Relaxed crystal structures

Cd3BeSe4 (P-43m), relaxed in HSE06:
{"group": "P-43m", "cell": {"a": 5.883}, "sites": [["Cd", "3c", 0, 0.5, 0.5], ["Be", "1a", 0, 0, 0], ["Se", "4e", 0.2238, 0.2238, 0.2238]]}

Cd3BeSe4 (I-42m), relaxed in HSE06:
{"group": "I-42m", "cell": {"a": 5.896, "c": 11.678}, "sites": [["Cd", "2a", 0, 0, 0], ["Cd", "4d", 0, 0.5, 0.25], ["Be", "2b", 0, 0, 0.5], ["Se", "8i", 0.2204, 0.2204, 0.3878]]}

MgCdSe2 (Pna21), relaxed in HSE06:
{"group": "Pna2_1", "cell": {"a": 7.418, "b": 8.556, "c": 6.96}, "sites": [["Mg", "4a", 0.0828, 0.6254, 0], ["Cd", "4a", 0.0855, 0.1245, 0.0004], ["Se", "4a", 0.0879, 0.1303, 0.383], ["Se", "4a", 0.0776, 0.6198, 0.3707]]}
